Tetragonal Pt4GaSi from first principles

The starting structure is a guess, made by putting other elements into another crystal's structure, and relaxing or resizing it with learned potentials.

How was it computed?
The geometry is from r2SCAN (our DFT code, 500 eV cutoff) under symmetry constraints. Values from the hybrid HSE06 (our DFT code) follow a separate relaxation.

Computing times, on virtual CPUs of a shared AMD EPYC server
Method | k-points | One run
r2SCAN (our DFT code) | 9×9×6 | 42 s on 1 CPU
MS-PBEl (VASP) | 9×9×6 | not given
LAK (VASP) | 9×9×6 | not given
HSE06 (our DFT code) | 7×7×5 | 33 s on 4 CPUs
HSE12s+SOC (our DFT code) | 7×7×5 | 64 s on 12 CPUs
One run is the wall time to compute the 6-atom cell from scratch, at fixed geometry with those k-points, plus any analysis of its bands, orbitals and charges, which differs between methods.

The plasma energy is the unscreened one, from the bands' slopes on the Fermi surface, which was sampled on a fine grid of its own, and not on the k-mesh. It is not the plasmon's energy, which is shifted by transitions between bands. Among metals that have been measured, Drude fits to optical data mostly come within 10% of such values for simple and noble metals. They are up to about 40% lower for transition metals and their compounds, and lower still for strongly correlated ones. The mean over directions is a root mean square. Spin-orbit coupling can matter with Pt: in tests on metals with 5d elements, it lowered the plasma energy by 5% typically and 17% at most. The resistivity is only the part that phonons cause in a perfect, ordered crystal, by the Boltzmann equation with harmonic phonons and no thermal expansion. In tests, half of 74 compounds measured 1.1 to 2 times r2SCAN's value, or 1.2 to 2.1 times PBEsol's, in part from their defects. A quarter measured more, carbides often several times as much, and a few about a third less than was computed. Spin-orbit coupling is left out, and can matter with Pt: in tests with Ta, W, Re, Ir and Pt, leaving it out put the resistivity 4 to 36% low. The mean over directions is the inverse of the mean conductivity, and is near a polycrystal's value. HSE06 tends to make a metal's bands too wide and its moments too large, so a GGA is often nearer to measurement.

Where are the atoms?
The crystal is tetragonal (P4/mmm). Its primitive cell in POSCAR format:
Pt4GaSi
1.0
4.0549 0 0
0 4.0549 0
0 0 5.7778
Si Ga Pt
1 1 4
Direct
0.5 0.5 0.5
0 0 0
0 0.5 0.2581
0 0.5 0.7419
0.5 0 0.2581
0.5 0 0.7419

What is known of its stability?
At 0 K, r2SCAN finds no imaginary vibration in a supercell of 108 atoms.

What does the calculation predict?
Property | Method and value
Formation energy (eV/atom) | r2SCAN gives −0.702, HSE06 gives −0.806
Volume per atom (Å³) | r2SCAN gives 15.83, HSE06 gives 15.74
Resistivity from phonons at 300 K (mean over directions), in μΩ cm | r2SCAN gives 2.97
Drude plasma energy (mean over directions), in eV | r2SCAN gives 6.12

It has no band gap in r2SCAN. It has none in HSE06 or HSE12s+SOC either.